Relaxed structures from a DFT study of interstitial C at the C core of the basal 30° Shockley partial in SiC (P63mc)

They can include metastable forms and reference structures, such as a clean host or a free molecule. Learned potentials proposed many of the starting structures, and made any amorphous part.

The defect in the dipole's cell (C449Si448), relaxed in r2SCAN:
897
Lattice="19.1785 -20.1684 -0.681 18.2296 20.1684 0.7312 0 0 12.3107" pbc="T T T"
Si 20.819 -2.201 0.131
C 15.391 -0.333 0.079
Si 11.908 0.294 0.111
C 17.267 -17.958 0.191
Si 20.832 -17.333 0.194
C 20.884 -15.442 0.248
C 20.898 -5.354 0.241
Si 19.107 -4.731 0.228
C 19.054 -2.835 0.156
C 24.433 -2.801 0.184
Si 15.491 -2.223 0.19
Si 26.209 -2.138 0.196
C 10.225 -0.573 0.215
C 15.551 -15.437 0.285
Si 19.111 -14.81 0.259
C 19.14 -12.914 0.29
C 24.499 -12.924 0.312
Si 15.585 -12.291 0.324
Si 20.924 -12.29 0.291
C 15.593 -10.407 0.324
C 20.932 -10.398 0.302
Si 17.37 -9.774 0.301
Si 22.714 -9.762 0.323
C 17.363 -7.881 0.283
C 22.707 -7.861 0.316
Si 15.584 -7.264 0.298
Si 20.92 -7.245 0.283
C 15.564 -5.378 0.27
Si 13.783 -4.76 0.311
Si 24.474 -4.697 0.277
C 13.739 -2.864 0.271
C 13.805 -12.906 0.364
C 10.258 -10.394 0.428
C 26.288 -10.404 0.383
Si 12.037 -9.778 0.376
Si 28.071 -9.769 0.449
C 12.035 -7.896 0.357
Si 10.255 -7.288 0.418
Si 26.285 -7.212 0.391
C 10.254 -5.413 0.428
C 26.281 -5.3 0.358
Si 10.265 -2.394 0.429
C 28.067 -7.856 0.476
Si 8.476 -4.792 0.507
Si 29.895 -4.7 0.543
C 31.673 -5.352 0.596
C 8.483 -2.912 0.56
C 29.94 -2.803 0.603
C 3.223 -2.844 0.667
Si 5.003 -2.219 0.653
Si 31.753 -2.193 0.689
C 5.078 -0.324 0.749
Si 8.624 0.268 0.736
C 31.879 -0.299 0.836
Si 3.325 0.314 0.775
Si 35.419 0.32 0.837
Si 30.142 0.342 0.91
C 3.422 2.204 0.871
Si 7.04 2.796 0.932
C 8.832 2.121 0.991
C 30.201 2.24 1.025
Si 33.738 2.843 0.961
C 7.085 4.689 0.994
Si 5.299 5.341 0.962
Si 7.111 7.86 1.038
Si 28.479 2.969 1.142
Si 10.693 5.289 1.113
Si 32.016 5.372 1.069
C 10.689 7.208 1.121
C 28.49 4.825 1.163
Si 26.71 5.418 1.24
C 26.708 7.295 1.232
Si 12.471 7.851 1.205
Si 28.488 7.901 1.173
C 12.464 9.753 1.215
Si 24.927 10.397 1.229
C 24.93 12.279 1.225
Si 12.473 12.922 1.248
C 24.999 2.251 1.315
C 12.5 4.691 1.261
C 23.183 4.752 1.322
Si 16.078 5.349 1.326
Si 21.405 5.371 1.342
C 16.053 7.245 1.283
C 21.384 7.263 1.309
Si 17.829 7.875 1.304
Si 23.154 7.895 1.285
C 17.819 9.764 1.292
C 23.15 9.775 1.267
Si 14.248 10.389 1.261
Si 19.597 10.398 1.293
C 14.253 12.29 1.282
C 19.604 12.292 1.301
Si 17.828 12.914 1.309
Si 23.159 12.908 1.271
C 17.853 14.804 1.34
C 23.176 14.792 1.303
Si 16.081 15.437 1.339
Si 21.411 15.431 1.339
Si 25.074 0.351 1.436
C 14.347 2.186 1.424
C 19.708 2.214 1.426
Si 12.532 2.8 1.361
Si 17.92 2.836 1.425
Si 23.224 2.863 1.371
C 17.867 4.725 1.357
C 16.132 17.333 1.4
Si 17.922 17.963 1.418
C 23.344 -0.298 1.525
Si 19.809 0.319 1.532
C 18 19.858 1.496
C 18.06 -0.323 1.57
Si 14.478 0.294 1.608
C 19.927 -17.96 1.719
Si 18.164 -17.33 1.738
C 16.396 -2.85 1.728
C 21.732 -2.824 1.693
Si 18.153 -2.212 1.683
Si 23.503 -2.183 1.688
C 12.707 -0.369 1.717
C 18.213 -15.441 1.793
Si 16.445 -14.807 1.823
Si 21.789 -14.814 1.796
C 21.817 -12.915 1.827
Si 18.251 -12.292 1.834
Si 23.605 -12.293 1.849
C 18.26 -10.403 1.839
Si 20.039 -9.769 1.837
C 14.7 -7.889 1.847
C 20.032 -7.873 1.823
Si 18.25 -7.255 1.815
C 18.228 -5.367 1.779
C 23.583 -5.335 1.818
Si 16.445 -4.743 1.791
Si 21.784 -4.719 1.774
C 27.207 -2.722 1.815
Si 12.844 -2.256 1.819
C 16.47 -12.915 1.854
Si 12.924 -12.279 1.913
C 12.929 -10.402 1.906
C 23.609 -10.396 1.868
Si 14.705 -9.778 1.866
Si 25.394 -9.76 1.912
C 25.388 -7.848 1.919
Si 12.921 -7.279 1.884
Si 23.599 -7.231 1.86
C 12.908 -5.398 1.869
Si 27.192 -4.655 1.903
Si 9.365 -9.779 1.975
C 9.363 -7.903 1.963
Si 7.589 -7.281 2.026
Si 28.966 -7.225 2.033
Si 11.13 -4.793 1.966
C 11.1 -2.898 1.997
C 7.596 -5.407 2.053
C 28.976 -5.319 2.05
Si 5.836 -4.752 2.111
Si 7.65 -2.258 2.141
Si 29.052 -2.161 2.143
Si 32.581 -4.724 2.159
C 5.868 -2.86 2.172
C 32.632 -2.826 2.227
Si 2.348 -2.209 2.217
Si 34.431 -2.202 2.266
C 7.756 -0.365 2.264
C 2.418 -0.313 2.293
Si 0.665 0.318 2.316
Si 5.992 0.292 2.303
Si 27.635 0.548 2.347
C 34.519 -0.307 2.365
Si 32.761 0.328 2.402
C 6.113 2.181 2.443
Si 4.336 2.824 2.429
C 29.274 -0.295 2.454
C 32.843 2.217 2.495
C 4.389 4.716 2.486
Si 9.777 2.729 2.614
Si 31.091 2.859 2.566
C 9.79 4.646 2.624
C 31.124 4.748 2.614
Si 7.999 5.309 2.557
C 8.007 7.222 2.583
Si 9.793 7.848 2.65
C 27.62 2.367 2.705
Si 29.369 5.416 2.694
C 29.376 7.293 2.703
C 9.787 9.754 2.678
Si 11.569 10.392 2.744
Si 25.852 2.916 2.824
C 25.827 4.789 2.798
Si 13.397 5.333 2.799
Si 24.054 5.395 2.845
C 13.377 7.233 2.76
C 18.722 7.254 2.849
C 24.043 7.28 2.821
Si 15.155 7.866 2.81
Si 20.494 7.883 2.846
Si 25.817 7.901 2.778
C 15.145 9.759 2.806
C 20.486 9.769 2.83
C 25.815 9.775 2.76
Si 16.926 10.394 2.829
Si 22.262 10.401 2.81
C 11.57 12.3 2.771
C 16.932 12.29 2.843
C 22.268 12.29 2.813
Si 15.153 12.914 2.83
Si 20.496 12.914 2.84
C 11.607 2.132 2.892
C 22.358 2.229 2.929
Si 15.245 2.824 2.949
C 15.193 4.713 2.866
C 20.528 4.735 2.892
Si 18.747 5.36 2.889
C 15.178 14.807 2.862
C 20.517 14.801 2.871
Si 18.749 15.435 2.889
C 18.795 17.329 2.946
C 26.055 -0.248 2.989
Si 22.448 0.334 3.044
C 17.043 2.205 2.975
Si 20.579 2.846 2.951
C 15.421 -0.339 3.134
C 20.702 -0.313 3.09
Si 17.162 0.309 3.089
C 19.054 -2.836 3.236
Si 20.818 -2.2 3.211
C 17.266 -17.958 3.268
Si 20.83 -17.332 3.27
C 20.884 -15.442 3.325
Si 19.111 -14.81 3.336
C 15.571 -5.383 3.346
C 20.898 -5.355 3.32
Si 19.108 -4.731 3.306
C 13.76 -2.879 3.338
C 24.449 -2.788 3.26
Si 15.504 -2.228 3.26
Si 26.237 -2.119 3.28
Si 11.793 0.25 3.29
C 15.551 -15.436 3.362
C 13.806 -12.907 3.441
C 19.14 -12.914 3.368
C 24.498 -12.923 3.39
Si 15.585 -12.292 3.401
Si 20.924 -12.29 3.368
C 15.594 -10.408 3.4
C 20.932 -10.399 3.379
Si 17.371 -9.775 3.378
Si 22.714 -9.764 3.4
C 12.035 -7.901 3.434
C 17.366 -7.883 3.36
C 22.706 -7.863 3.394
Si 15.587 -7.268 3.376
Si 20.92 -7.246 3.361
C 26.283 -5.3 3.434
Si 13.793 -4.77 3.386
Si 24.48 -4.69 3.354
C 10.257 -10.394 3.506
C 26.288 -10.403 3.46
Si 12.038 -9.781 3.452
Si 28.071 -9.768 3.526
Si 10.252 -7.301 3.491
Si 26.286 -7.212 3.467
C 10.247 -5.436 3.502
C 28.067 -7.856 3.553
Si 8.477 -4.798 3.591
Si 29.894 -4.701 3.625
Si 10.234 -2.334 3.607
C 31.673 -5.352 3.675
C 8.476 -2.924 3.656
C 3.215 -2.846 3.742
C 29.936 -2.805 3.693
Si 4.992 -2.221 3.728
Si 31.748 -2.189 3.774
C 5.059 -0.326 3.809
Si 3.314 0.313 3.842
C 31.859 -0.295 3.933
Si 8.581 0.259 3.867
Si 35.42 0.32 3.915
C 3.42 2.204 3.947
Si 30.102 0.35 4.005
Si 7.029 2.804 4.019
Si 33.737 2.844 4.038
Si 5.297 5.344 4.041
C 8.808 2.137 4.082
C 30.204 2.238 4.109
C 7.08 4.696 4.073
Si 32.017 5.372 4.146
Si 7.111 7.86 4.116
C 10.215 -0.515 4.153
Si 28.474 2.926 4.228
C 28.485 4.801 4.245
Si 10.699 5.298 4.192
C 10.691 7.212 4.198
C 12.504 4.688 4.327
Si 26.712 5.413 4.319
C 26.709 7.292 4.31
Si 12.473 7.854 4.281
Si 28.487 7.902 4.251
C 12.465 9.754 4.293
C 23.149 9.775 4.344
Si 14.249 10.389 4.339
Si 24.926 10.396 4.306
C 24.929 12.278 4.303
Si 12.472 12.922 4.325
Si 23.158 12.907 4.348
C 24.998 2.26 4.389
Si 12.539 2.796 4.42
Si 23.225 2.864 4.446
C 17.867 4.724 4.435
C 23.182 4.752 4.399
Si 16.079 5.349 4.404
Si 21.405 5.372 4.419
C 16.053 7.245 4.36
C 21.384 7.264 4.387
Si 17.829 7.875 4.381
Si 23.154 7.895 4.362
C 17.819 9.764 4.37
Si 19.597 10.398 4.371
C 14.254 12.29 4.36
C 19.604 12.291 4.379
Si 17.828 12.914 4.387
C 17.853 14.804 4.418
C 23.173 14.79 4.378
Si 16.081 15.437 4.417
Si 21.409 15.43 4.415
Si 25.114 0.368 4.497
C 14.361 2.189 4.491
C 19.708 2.214 4.506
Si 17.92 2.835 4.504
C 16.132 17.332 4.477
Si 17.921 17.963 4.495
C 23.364 -0.29 4.586
Si 19.805 0.319 4.613
C 17.999 19.858 4.574
C 12.853 -0.374 4.737
C 18.053 -0.322 4.653
Si 14.544 0.294 4.656
C 19.926 -17.96 4.796
Si 18.163 -17.33 4.816
C 16.395 -2.848 4.809
C 21.736 -2.821 4.769
Si 18.152 -2.211 4.763
Si 23.507 -2.175 4.761
C 18.212 -15.441 4.87
Si 16.444 -14.807 4.901
Si 21.786 -14.811 4.875
C 16.47 -12.915 4.932
C 21.816 -12.913 4.905
Si 18.251 -12.292 4.911
Si 23.605 -12.293 4.928
C 18.26 -10.404 4.917
C 23.61 -10.396 4.946
Si 14.709 -9.782 4.944
Si 20.039 -9.769 4.915
C 14.709 -7.899 4.924
C 20.032 -7.873 4.901
Si 18.25 -7.256 4.893
Si 23.599 -7.231 4.936
C 12.932 -5.428 4.944
C 18.228 -5.367 4.857
C 23.584 -5.335 4.892
Si 16.444 -4.743 4.87
Si 21.786 -4.717 4.851
C 27.198 -2.732 4.896
Si 12.88 -2.27 4.878
Si 12.924 -12.279 4.991
C 12.93 -10.402 4.984
Si 25.394 -9.759 4.99
C 9.363 -7.903 5.043
C 25.389 -7.847 4.996
Si 12.933 -7.295 4.961
Si 11.157 -4.85 5.02
Si 27.189 -4.659 4.981
C 11.174 -3.02 5.024
Si 9.364 -9.779 5.054
Si 7.588 -7.283 5.105
Si 28.965 -7.226 5.111
C 7.59 -5.409 5.131
C 28.974 -5.323 5.129
Si 5.828 -4.758 5.188
Si 32.583 -4.725 5.236
C 5.842 -2.871 5.248
Si 7.602 -2.254 5.21
Si 29.023 -2.149 5.222
C 32.637 -2.829 5.303
Si 2.349 -2.209 5.296
Si 34.433 -2.203 5.343
C 7.609 -0.36 5.318
C 2.423 -0.314 5.373
C 34.526 -0.308 5.441
Si 0.665 0.317 5.394
Si 5.92 0.302 5.377
C 29.161 -0.264 5.515
Si 32.773 0.329 5.471
C 6.094 2.188 5.521
Si 4.326 2.832 5.508
C 32.847 2.219 5.573
Si 31.095 2.861 5.64
C 4.385 4.721 5.564
Si 8.001 5.311 5.633
Si 9.796 2.74 5.678
C 9.797 4.654 5.698
C 31.126 4.749 5.691
C 8.008 7.223 5.661
Si 9.793 7.851 5.727
C 27.591 2.371 5.778
Si 29.371 5.418 5.763
C 13.376 7.231 5.836
C 29.377 7.294 5.778
C 9.787 9.756 5.755
C 25.815 9.774 5.837
Si 11.57 10.393 5.822
C 11.57 12.3 5.849
C 10.247 -0.523 5.912
C 11.64 2.154 5.949
Si 25.837 2.927 5.899
C 15.192 4.713 5.945
C 25.821 4.796 5.877
Si 13.396 5.329 5.876
Si 24.051 5.398 5.922
C 18.722 7.254 5.927
C 24.041 7.282 5.899
Si 15.155 7.866 5.887
Si 20.494 7.883 5.924
Si 25.817 7.9 5.855
C 15.145 9.758 5.884
C 20.486 9.769 5.908
Si 16.926 10.393 5.907
Si 22.263 10.401 5.888
C 16.933 12.29 5.921
C 22.269 12.29 5.891
Si 15.154 12.914 5.908
Si 20.496 12.914 5.918
C 15.179 14.806 5.94
C 25.948 -0.286 6.046
C 22.362 2.229 6.007
Si 15.241 2.824 6.026
Si 20.581 2.846 6.029
C 20.529 4.735 5.97
Si 18.747 5.36 5.967
C 20.517 14.801 5.95
Si 18.749 15.435 5.967
C 18.795 17.33 6.025
Si 22.46 0.334 6.114
Si 27.59 0.552 6.141
C 17.04 2.205 6.054
C 15.412 -0.334 6.229
C 20.71 -0.312 6.166
Si 11.876 0.264 6.179
Si 17.157 0.31 6.18
C 17.266 -17.958 6.347
Si 20.827 -17.331 6.348
C 19.056 -2.835 6.314
C 24.433 -2.801 6.34
Si 15.503 -2.224 6.343
Si 20.821 -2.201 6.288
C 15.55 -15.436 6.44
C 20.882 -15.441 6.403
Si 19.11 -14.809 6.414
C 19.139 -12.914 6.445
Si 20.924 -12.29 6.446
C 17.365 -7.883 6.439
Si 20.92 -7.245 6.438
C 15.569 -5.381 6.425
C 20.899 -5.354 6.397
Si 19.109 -4.731 6.384
Si 24.474 -4.697 6.433
C 13.757 -2.872 6.423
Si 26.209 -2.138 6.351
C 13.805 -12.907 6.52
C 24.5 -12.925 6.468
Si 15.585 -12.292 6.48
C 15.594 -10.408 6.48
C 20.932 -10.398 6.457
C 26.287 -10.402 6.538
Si 12.038 -9.781 6.531
Si 17.37 -9.775 6.457
Si 22.714 -9.762 6.477
C 12.035 -7.9 6.512
C 22.707 -7.861 6.471
Si 15.587 -7.266 6.453
Si 26.285 -7.212 6.546
C 26.281 -5.3 6.513
Si 13.791 -4.766 6.463
Si 10.256 -2.332 6.49
C 10.257 -10.395 6.584
Si 28.071 -9.768 6.605
C 28.067 -7.856 6.631
Si 10.252 -7.298 6.572
C 10.249 -5.43 6.574
Si 8.481 -4.789 6.656
Si 29.895 -4.7 6.698
C 8.489 -2.909 6.699
C 31.673 -5.351 6.752
C 3.216 -2.846 6.823
C 29.94 -2.803 6.758
Si 4.992 -2.222 6.81
Si 31.753 -2.193 6.845
Si 8.66 0.244 6.766
C 5.054 -0.327 6.904
Si 3.312 0.313 6.932
C 31.879 -0.299 6.992
Si 35.418 0.32 6.994
C 3.414 2.204 7.025
Si 30.142 0.342 7.065
C 8.843 2.115 7.133
Si 7.042 2.789 7.088
Si 33.737 2.843 7.116
C 7.088 4.687 7.149
Si 5.3 5.34 7.118
C 30.201 2.24 7.18
Si 32.016 5.372 7.225
Si 7.111 7.862 7.194
Si 28.48 2.969 7.297
C 28.49 4.825 7.318
Si 10.7 5.306 7.271
C 10.691 7.218 7.275
Si 28.488 7.9 7.329
C 12.501 4.691 7.407
Si 26.71 5.418 7.396
C 16.053 7.245 7.438
C 26.708 7.295 7.388
Si 12.474 7.855 7.359
Si 23.154 7.895 7.44
C 12.466 9.755 7.37
C 17.819 9.764 7.448
C 23.149 9.775 7.422
Si 14.249 10.39 7.416
Si 19.597 10.398 7.448
Si 24.926 10.396 7.385
C 14.254 12.29 7.437
C 24.929 12.278 7.382
Si 12.473 12.922 7.403
Si 23.158 12.907 7.428
C 24.999 2.251 7.47
Si 12.531 2.799 7.497
Si 23.224 2.863 7.527
C 17.866 4.725 7.513
C 23.182 4.751 7.477
Si 16.078 5.349 7.482
Si 21.405 5.371 7.498
C 21.384 7.263 7.465
Si 17.828 7.875 7.459
C 19.604 12.291 7.457
Si 17.828 12.914 7.465
C 17.853 14.804 7.496
C 23.173 14.789 7.459
Si 16.081 15.437 7.495
Si 21.409 15.43 7.495
Si 25.074 0.351 7.592
C 14.347 2.19 7.571
C 19.708 2.214 7.583
Si 17.92 2.836 7.581
C 16.131 17.332 7.556
Si 17.921 17.963 7.574
C 18.06 -0.323 7.73
C 23.344 -0.299 7.681
Si 14.478 0.298 7.733
Si 19.809 0.319 7.69
C 17.998 19.858 7.653
C 21.732 -2.823 7.85
Si 18.153 -2.212 7.841
Si 23.503 -2.183 7.844
C 12.708 -0.356 7.797
C 19.927 -17.96 7.875
Si 18.163 -17.33 7.894
C 18.213 -15.44 7.948
C 18.228 -5.367 7.935
Si 16.444 -4.742 7.947
Si 21.784 -4.719 7.93
C 16.396 -2.848 7.887
Si 12.843 -2.247 7.946
Si 16.445 -14.807 7.979
Si 21.788 -14.813 7.951
C 16.47 -12.915 8.01
C 21.816 -12.914 7.982
Si 18.251 -12.291 7.989
Si 23.604 -12.291 8.004
C 18.26 -10.403 7.995
C 23.609 -10.394 8.022
Si 14.705 -9.777 8.022
Si 20.039 -9.769 7.993
C 14.7 -7.888 8.001
C 20.032 -7.873 7.979
Si 12.92 -7.277 8.038
Si 18.25 -7.255 7.971
Si 23.598 -7.231 8.015
C 12.907 -5.395 8.019
C 23.583 -5.335 7.974
C 27.207 -2.722 7.971
Si 12.924 -12.279 8.07
C 12.929 -10.401 8.062
Si 9.365 -9.778 8.132
Si 25.394 -9.76 8.068
C 9.363 -7.902 8.12
C 25.388 -7.848 8.074
Si 11.129 -4.787 8.083
Si 27.192 -4.655 8.058
C 11.099 -2.887 8.07
Si 7.59 -7.279 8.18
Si 28.966 -7.225 8.188
C 7.598 -5.402 8.205
C 28.976 -5.319 8.206
Si 5.837 -4.751 8.263
Si 32.581 -4.724 8.315
C 5.872 -2.859 8.322
Si 7.655 -2.251 8.276
Si 29.052 -2.161 8.299
C 32.632 -2.826 8.383
Si 2.348 -2.209 8.375
Si 34.431 -2.202 8.422
C 7.774 -0.362 8.35
Si 6 0.292 8.429
C 2.417 -0.314 8.454
C 34.519 -0.307 8.522
Si 0.664 0.318 8.474
Si 27.636 0.548 8.503
C 29.274 -0.295 8.61
Si 32.761 0.328 8.557
C 6.103 2.181 8.588
Si 4.33 2.824 8.579
C 4.388 4.718 8.641
C 32.843 2.217 8.651
Si 9.772 2.751 8.745
Si 31.091 2.859 8.721
Si 7.999 5.316 8.711
C 8.007 7.226 8.737
C 9.795 4.662 8.77
C 31.124 4.748 8.77
Si 29.37 5.416 8.85
Si 9.793 7.85 8.806
C 9.787 9.756 8.833
C 27.62 2.367 8.86
C 13.375 7.231 8.915
C 29.377 7.293 8.859
Si 25.818 7.901 8.933
C 25.816 9.775 8.916
Si 11.57 10.392 8.9
C 11.57 12.3 8.927
C 11.615 2.162 9.038
Si 25.852 2.916 8.98
C 15.191 4.712 9.021
C 20.528 4.735 9.048
C 25.827 4.789 8.953
Si 13.395 5.33 8.954
Si 18.746 5.36 9.045
Si 24.054 5.395 9
C 18.721 7.254 9.005
C 24.043 7.28 8.977
Si 15.154 7.865 8.965
Si 20.494 7.883 9.001
C 15.144 9.758 8.962
C 20.486 9.769 8.986
Si 16.926 10.393 8.984
Si 22.262 10.401 8.966
C 16.932 12.29 8.998
C 22.268 12.29 8.969
Si 15.153 12.914 8.986
Si 20.496 12.914 8.997
C 15.178 14.807 9.018
C 20.517 14.801 9.028
Si 18.749 15.435 9.045
C 26.055 -0.248 9.145
C 17.038 2.204 9.129
C 22.357 2.228 9.085
Si 15.24 2.823 9.103
Si 20.578 2.846 9.107
C 18.795 17.329 9.103
C 20.701 -0.313 9.247
Si 17.148 0.309 9.245
Si 22.447 0.334 9.201
C 15.397 -0.335 9.286
Si 11.841 0.296 9.318
C 17.267 -17.958 9.424
Si 20.832 -17.333 9.426
C 19.052 -2.835 9.394
C 24.45 -2.788 9.416
Si 15.491 -2.224 9.412
Si 20.817 -2.2 9.368
Si 26.237 -2.119 9.435
C 15.551 -15.436 9.517
C 20.884 -15.442 9.481
Si 19.111 -14.81 9.492
C 19.14 -12.914 9.523
C 24.495 -12.916 9.545
Si 20.924 -12.29 9.523
C 20.932 -10.398 9.534
Si 17.37 -9.774 9.534
C 17.363 -7.881 9.515
C 22.706 -7.862 9.55
Si 15.584 -7.264 9.531
Si 20.919 -7.245 9.517
C 15.564 -5.377 9.501
C 20.897 -5.354 9.476
Si 13.784 -4.76 9.538
Si 19.107 -4.73 9.463
Si 24.481 -4.691 9.51
C 13.739 -2.865 9.487
C 13.806 -12.906 9.597
Si 15.585 -12.291 9.556
C 15.593 -10.406 9.556
C 26.288 -10.403 9.616
Si 12.037 -9.778 9.608
Si 22.714 -9.763 9.555
C 12.035 -7.895 9.589
Si 10.255 -7.288 9.643
Si 26.286 -7.212 9.623
C 10.254 -5.413 9.647
C 26.284 -5.3 9.589
C 10.257 -10.392 9.662
Si 28.071 -9.768 9.682
C 28.067 -7.856 9.708
Si 8.479 -4.789 9.741
Si 10.26 -2.372 9.677
C 31.673 -5.352 9.83
Si 29.894 -4.701 9.781
C 8.485 -2.91 9.797
C 29.936 -2.805 9.848
C 3.224 -2.844 9.897
Si 5.005 -2.22 9.881
Si 31.748 -2.189 9.93
C 10.262 -0.528 9.88
C 5.085 -0.325 9.957
Si 3.329 0.313 9.995
Si 8.585 0.356 9.966
C 31.859 -0.295 10.088
Si 35.421 0.32 10.071
C 3.422 2.203 10.102
Si 30.102 0.35 10.16
C 8.771 2.211 10.181
Si 7.01 2.833 10.153
Si 33.738 2.844 10.193
C 7.069 4.715 10.226
Si 5.291 5.353 10.196
C 30.204 2.238 10.264
Si 32.017 5.372 10.302
Si 7.11 7.861 10.272
Si 28.474 2.926 10.384
C 28.486 4.801 10.4
Si 10.695 5.293 10.355
C 10.69 7.211 10.354
Si 12.472 7.851 10.438
Si 28.487 7.904 10.406
C 12.465 9.753 10.448
C 24.998 2.26 10.544
C 12.503 4.691 10.487
Si 26.712 5.413 10.474
C 16.052 7.244 10.516
C 21.384 7.264 10.542
C 26.709 7.293 10.465
Si 17.828 7.875 10.537
Si 23.154 7.896 10.517
C 17.818 9.764 10.526
C 23.15 9.775 10.5
Si 14.249 10.389 10.494
Si 19.597 10.398 10.526
Si 24.927 10.398 10.462
C 14.253 12.29 10.515
C 19.604 12.291 10.534
C 24.93 12.281 10.458
Si 12.472 12.922 10.481
Si 17.828 12.914 10.543
Si 23.16 12.909 10.504
C 23.177 14.792 10.533
C 14.356 2.189 10.648
Si 12.538 2.801 10.584
Si 23.225 2.865 10.601
C 17.865 4.723 10.591
C 23.182 4.753 10.554
Si 16.076 5.347 10.56
Si 21.405 5.372 10.574
C 17.853 14.804 10.574
Si 16.082 15.437 10.572
Si 21.412 15.432 10.57
C 16.133 17.332 10.633
C 23.364 -0.29 10.741
Si 25.114 0.368 10.652
C 19.704 2.214 10.661
Si 17.916 2.834 10.659
Si 17.922 17.963 10.652
C 18.001 19.858 10.731
C 18.042 -0.322 10.808
Si 14.515 0.294 10.815
Si 19.798 0.318 10.768
C 21.736 -2.821 10.924
Si 18.145 -2.211 10.918
Si 23.507 -2.175 10.916
C 12.794 -0.354 10.888
C 19.93 -17.961 10.952
Si 18.165 -17.331 10.971
C 18.214 -15.441 11.026
Si 21.786 -14.811 11.03
Si 18.247 -7.254 11.049
C 18.224 -5.365 11.013
C 23.584 -5.335 11.048
Si 16.438 -4.74 11.025
Si 21.786 -4.717 11.006
C 16.383 -2.845 10.964
Si 12.86 -2.252 11.034
Si 16.445 -14.808 11.057
C 16.47 -12.914 11.087
C 21.815 -12.913 11.061
Si 12.924 -12.277 11.146
Si 18.251 -12.291 11.067
Si 23.603 -12.291 11.083
C 12.929 -10.399 11.139
C 18.26 -10.403 11.072
C 23.609 -10.394 11.102
Si 14.707 -9.779 11.099
Si 20.039 -9.769 11.07
Si 25.394 -9.76 11.145
C 14.705 -7.894 11.079
C 20.03 -7.872 11.057
Si 12.929 -7.286 11.116
Si 23.599 -7.231 11.091
C 12.924 -5.414 11.099
Si 27.189 -4.659 11.136
C 27.198 -2.732 11.052
Si 9.367 -9.773 11.209
C 9.367 -7.892 11.197
C 25.389 -7.847 11.152
Si 11.151 -4.827 11.176
C 11.147 -2.977 11.183
C 10.071 -0.038 11.215
Si 7.59 -7.279 11.258
Si 28.965 -7.226 11.266
C 7.595 -5.405 11.284
C 28.974 -5.323 11.284
Si 5.833 -4.753 11.342
Si 32.583 -4.725 11.392
C 5.859 -2.865 11.402
Si 7.625 -2.242 11.364
Si 29.023 -2.149 11.378
C 32.637 -2.829 11.458
Si 2.355 -2.208 11.451
Si 34.433 -2.202 11.498
C 2.435 -0.313 11.527
C 7.66 -0.348 11.485
Si 0.672 0.317 11.55
Si 5.949 0.307 11.524
C 34.526 -0.308 11.596
Si 32.773 0.329 11.626
C 29.161 -0.264 11.671
C 6.1 2.196 11.669
C 32.847 2.219 11.728
Si 4.33 2.833 11.662
C 4.384 4.723 11.719
Si 9.783 2.677 11.805
Si 31.095 2.861 11.795
C 31.126 4.749 11.846
Si 8.005 5.306 11.788
C 8.008 7.221 11.816
C 27.591 2.371 11.933
C 9.794 4.631 11.854
Si 29.371 5.418 11.919
C 29.377 7.294 11.933
Si 9.792 7.848 11.884
C 9.787 9.755 11.911
C 25.822 4.796 12.033
Si 13.393 5.328 12.035
C 13.375 7.23 11.994
Si 15.154 7.865 12.043
Si 25.818 7.903 12.01
C 15.144 9.758 12.039
C 25.817 9.778 11.992
Si 11.569 10.391 11.978
Si 22.263 10.402 12.044
C 11.57 12.299 12.005
C 22.269 12.291 12.046
C 11.649 2.162 12.127
Si 25.837 2.927 12.054
C 15.19 4.711 12.102
C 20.529 4.734 12.125
Si 18.747 5.36 12.121
Si 24.051 5.399 12.077
C 18.722 7.254 12.082
C 24.042 7.283 12.054
Si 20.494 7.883 12.079
C 20.487 9.77 12.063
Si 16.926 10.393 12.062
C 16.932 12.29 12.076
Si 15.153 12.914 12.064
Si 20.496 12.915 12.074
C 15.179 14.805 12.095
C 20.519 14.802 12.105
Si 18.751 15.436 12.122
C 25.948 -0.286 12.201
C 17.036 2.204 12.211
C 22.361 2.229 12.162
Si 15.237 2.821 12.184
Si 20.58 2.846 12.184
C 18.799 17.331 12.18
C 20.709 -0.313 12.319
Si 17.145 0.309 12.336
Si 22.459 0.334 12.268
Si 27.59 0.552 12.296
